Crystal record: Hf4Os2Al3In3 (P-3m1)

Hf4Os2Al3In3 was modelled from Hf2RuAl3 (P63/mmc; itself a constructed crystal) by replacing Ru by Os, then making a 2 + 2 superlattice of Al and In (0001) planes (on the ordered crystal's own axes).

Method
r2SCAN: meta-GGA DFT (our DFT code), gave the structure
HSE06: hybrid DFT (our DFT code), relaxed for itself
PBEsol: plane-wave DFT (our DFT code), relaxed for itself

Computing times, on virtual CPUs of a shared AMD EPYC server
Method | k-points | One run
r2SCAN (our DFT code) | 7×7×2 | 90 s on 2 CPUs
r2SCAN (VASP) | 7×7×2 | not given
PBEsol (our DFT code) | 7×7×2 | 65 s on 2 CPUs
r2SCAN+SOC (our DFT code) | 7×7×2 | 1.8 min on 8 CPUs
MS0 (VASP) | 7×7×2 | not given
HSE06 (our DFT code) | 7×7×2 | 2.8 min on 16 CPUs
One run is the wall time to compute the 24-atom cell from scratch, at fixed geometry with those k-points, plus any analysis of its bands, orbitals and charges, which differs between methods.

A machine-learned potential finds that this structure, once disturbed, distorts and gains at least 19 meV per atom. HSE06 tends to make a metal's bands too wide and its moments too large, so a GGA is often nearer to measurement. The density of states is a broadened average over interpolated bands, and can be 20% or more from the value at the Fermi level itself.

Structure
Trigonal, P-3m1 (No. 164), with a = 5.391 Å, c = 17.427 Å
In 6i (0.3364, 0.1682, 0.1307)
Al 6i (0.1663, 0.3326, 0.3803)
Os 2c (0, 0, 0.2626), 1a (0, 0, 0), 1b (0, 0, 1/2)
Hf 2d (1/3, 2/3, 0.2350), 2d (2/3, 1/3, 0.2893), 2d (1/3, 2/3, 0.0278), 2d (2/3, 1/3, 0.4741)

Properties
Property | Method and value
Formation energy (eV/atom) | r2SCAN gives −0.317, HSE06 gives −0.321, PBEsol gives −0.250
Volume per atom (Å³) | r2SCAN gives 18.28, HSE06 gives 18.29, PBEsol gives 18.01
Bulk modulus (GPa) | PBEsol gives 151
Density of states within 0.4 eV of E_F (states/eV per atom) | r2SCAN gives 0.59, HSE06 gives 0.48, PBEsol gives 0.65
Shear modulus (GPa) | PBEsol gives 82
Debye temperature from elasticity (K) | PBEsol gives 334

It has no band gap in r2SCAN. It has none in HSE06 either.

Stability
At 0 K, the machine-learned potential PET-OMAD-S finds it unstable, with imaginary vibration at the zone centre (down to 43i cm⁻¹).